Relaxed crystal structures

BiPdS (P213), relaxed in r2SCAN+rVV10:
{"group": "P2_13", "cell": {"a": 6.314}, "sites": [["Bi", "4a", 0.1224, 0.1224, 0.1224], ["Pd", "4a", 0.7687, 0.7687, 0.7687], ["S", "4a", 0.3633, 0.3633, 0.3633]]}

BiPd2SbS2 (P21), relaxed in r2SCAN+rVV10:
{"group": "P2_1", "cell": {"a": 6.265, "b": 6.268, "c": 6.265, "beta": 91.06}, "sites": [["Bi", "2a", 0.1242, 0.122, 0.872], ["Sb", "2a", 0.3706, 0.8682, 0.3813], ["Pd", "2a", 0.7564, 0.7594, 0.5195], ["Pd", "2a", 0.7289, 0.2331, 0.0074], ["S", "2a", 0.3652, 0.3641, 0.1142], ["S", "2a", 0.1402, 0.6384, 0.6117]]}
